Relaxed structures from a DFT study of As on C's site next to a vacancy of C in C (Fd-3m)

They can include metastable forms, forms that only their symmetry keeps from distorting, and reference structures, such as a clean host or a free molecule. Many lattices were held, and may come from another functional. Learned potentials proposed many of the starting structures, and made any amorphous part.

A supercell with the defect (1 As and 214 C atoms, net moment 1 μB), relaxed in HSE06:
215
Lattice="0 0 10.6793 0 -10.6793 0 10.6793 0 0" pbc="T T T"
As 1.78 -5.339 0
C 0.445 -10.232 0.448
C 4.007 -10.243 0.443
C 7.565 -10.234 0.448
C 2.232 -8.461 0.448
C 5.801 -8.471 0.446
C 4.044 -6.724 0.449
C 7.566 -6.675 0.448
C 5.783 -4.901 0.438
C 3.978 -3.145 0.42
C 7.555 -3.111 0.443
C 2.218 -1.339 0.439
C 5.778 -1.342 0.44
C 9.327 -1.318 0.447
C 9.349 -8.448 0.458
C 9.331 -4.888 0.451
C 0.391 -3.077 0.456
C 0.405 -6.698 0.577
C 3.118 -9.353 1.337
C 6.679 -9.354 1.337
C 10.233 -9.348 1.344
C 4.923 -7.594 1.339
C 8.45 -7.566 1.345
C 6.673 -5.788 1.335
C 1.204 -3.991 1.348
C 4.875 -4.024 1.315
C 8.443 -4 1.339
C 3.094 -2.25 1.315
C 6.663 -2.229 1.331
C 10.204 -2.199 1.338
C 4.889 -0.457 1.331
C 1.331 -0.447 1.335
C 8.445 -0.44 1.337
C 1.332 -7.595 1.379
C 3.153 -5.916 1.356
C 10.196 -5.788 1.384
C 2.223 -10.242 2.226
C 5.782 -10.244 2.224
C 9.339 -10.235 2.23
C 4.011 -8.469 2.229
C 7.562 -8.46 2.23
C 5.789 -6.685 2.226
C 3.978 -4.92 2.194
C 7.555 -4.896 2.228
C 2.196 -3.146 2.193
C 5.768 -3.125 2.214
C 9.327 -3.108 2.232
C 3.993 -1.353 2.213
C 0.434 -1.331 2.226
C 7.554 -1.336 2.224
C 0.44 -8.478 2.251
C 2.228 -6.72 2.256
C 9.316 -6.678 2.254
C 0.391 -4.884 2.262
C 1.334 -9.358 3.129
C 4.896 -9.356 3.116
C 8.454 -9.346 3.121
C 3.12 -7.59 3.138
C 6.677 -7.57 3.121
C 10.228 -7.569 3.129
C 1.327 -5.787 3.121
C 4.89 -5.798 3.108
C 8.439 -5.785 3.131
C 3.094 -4.025 3.089
C 6.663 -4.008 3.11
C 10.204 -4.002 3.141
C 1.323 -2.233 3.106
C 4.884 -2.235 3.104
C 8.442 -2.222 3.117
C 3.111 -0.457 3.109
C 6.67 -0.449 3.114
C 10.23 -0.443 3.12
C 0.442 -10.238 4.014
C 4.003 -10.244 4.002
C 7.562 -10.236 4.006
C 2.225 -8.469 4.019
C 5.785 -8.461 4.006
C 9.343 -8.456 4.016
C 0.442 -6.677 4.014
C 4.006 -6.684 4.008
C 7.56 -6.677 4.014
C 2.218 -4.901 4
C 5.778 -4.899 3.998
C 9.327 -4.892 4.021
C 0.434 -3.114 4.008
C 3.993 -3.126 3.986
C 7.554 -3.115 4.003
C 2.219 -1.342 3.997
C 5.778 -1.341 3.999
C 9.338 -1.333 4.006
C 3.117 -9.353 4.898
C 6.677 -9.346 4.897
C 10.236 -9.342 4.904
C 1.336 -7.566 4.902
C 4.9 -7.57 4.895
C 8.457 -7.564 4.904
C 3.115 -5.788 4.892
C 6.674 -5.787 4.894
C 10.232 -5.783 4.903
C 1.331 -4.005 4.892
C 4.889 -4.008 4.883
C 8.445 -4.002 4.9
C 3.111 -2.231 4.882
C 6.67 -2.225 4.89
C 10.23 -2.219 4.896
C 1.333 -0.445 4.894
C 4.894 -0.45 4.889
C 8.453 -0.443 4.897
C 2.227 -10.234 5.785
C 5.786 -10.237 5.782
C 9.345 -10.229 5.789
C 4.009 -8.46 5.783
C 7.569 -8.454 5.789
C 0.449 -8.448 5.797
C 2.229 -6.675 5.787
C 5.794 -6.677 5.779
C 9.35 -6.671 5.796
C 0.445 -4.891 5.787
C 4.007 -4.897 5.776
C 7.565 -4.892 5.785
C 2.223 -3.113 5.776
C 5.782 -3.116 5.774
C 9.339 -3.109 5.783
C 0.442 -1.326 5.781
C 4.003 -1.337 5.774
C 7.562 -1.333 5.782
C 1.341 -9.337 6.682
C 4.901 -9.346 6.672
C 8.461 -9.338 6.68
C 3.125 -7.565 6.67
C 6.685 -7.564 6.676
C 10.246 -7.553 6.693
C 1.341 -5.778 6.679
C 4.912 -5.787 6.658
C 8.461 -5.78 6.681
C 3.118 -4.002 6.665
C 6.679 -4.002 6.665
C 10.233 -3.995 6.671
C 1.334 -2.21 6.66
C 4.896 -2.223 6.662
C 8.454 -2.219 6.673
C 3.118 -0.441 6.665
C 6.677 -0.443 6.672
C 10.236 -0.435 6.677
C 4.035 -6.677 7.538
C 5.8 -4.894 7.548
C 0.44 -3.089 7.541
C 4.011 -3.11 7.55
C 2.225 -1.321 7.55
C 0.449 -10.222 7.57
C 4.009 -10.236 7.559
C 7.57 -10.23 7.565
C 5.797 -8.457 7.562
C 2.237 -8.446 7.573
C 9.355 -8.444 7.575
C 0.465 -6.655 7.59
C 7.576 -6.671 7.569
C 2.232 -4.892 7.558
C 9.349 -4.881 7.571
C 7.562 -3.109 7.558
C 5.785 -1.334 7.558
C 9.343 -1.323 7.563
C 4.912 -7.571 8.447
C 3.168 -5.795 8.417
C 1.332 -3.96 8.423
C 4.923 -4.001 8.425
C 3.12 -2.201 8.428
C 6.677 -2.219 8.449
C 10.228 -2.21 8.449
C 4.9 -0.444 8.449
C 3.126 -9.348 8.453
C 6.685 -9.343 8.454
C 10.246 -9.326 8.466
C 8.471 -7.554 8.465
C 1.363 -7.533 8.485
C 6.684 -5.783 8.451
C 10.261 -5.759 8.484
C 8.45 -3.994 8.453
C 1.336 -0.437 8.453
C 8.457 -0.435 8.455
C 2.229 -10.232 9.344
C 5.794 -10.239 9.342
C 9.35 -10.222 9.348
C 4.035 -8.481 9.341
C 7.576 -8.45 9.348
C 2.355 -6.688 9.331
C 5.796 -6.679 9.34
C 4.043 -4.891 9.295
C 7.566 -4.891 9.344
C 0.406 -4.763 9.323
C 2.228 -3.084 9.299
C 5.789 -3.114 9.334
C 9.316 -3.085 9.34
C 0.442 -1.326 9.342
C 4.006 -1.332 9.335
C 7.56 -1.325 9.342
C 0.465 -8.429 9.364
C 9.364 -6.655 9.363
C 3.154 -3.981 10.102
C 4.912 -9.361 10.232
C 1.341 -9.34 10.24
C 8.461 -9.338 10.239
C 3.169 -7.602 10.223
C 6.684 -7.568 10.235
C 4.908 -5.791 10.228
C 8.456 -5.778 10.241
C 6.673 -4.004 10.231
C 10.195 -3.955 10.23
C 1.327 -2.218 10.231
C 4.89 -2.231 10.221
C 8.438 -2.208 10.233
C 3.115 -0.447 10.231
C 6.674 -0.445 10.231
C 10.232 -0.436 10.236
C 10.261 -7.534 10.259
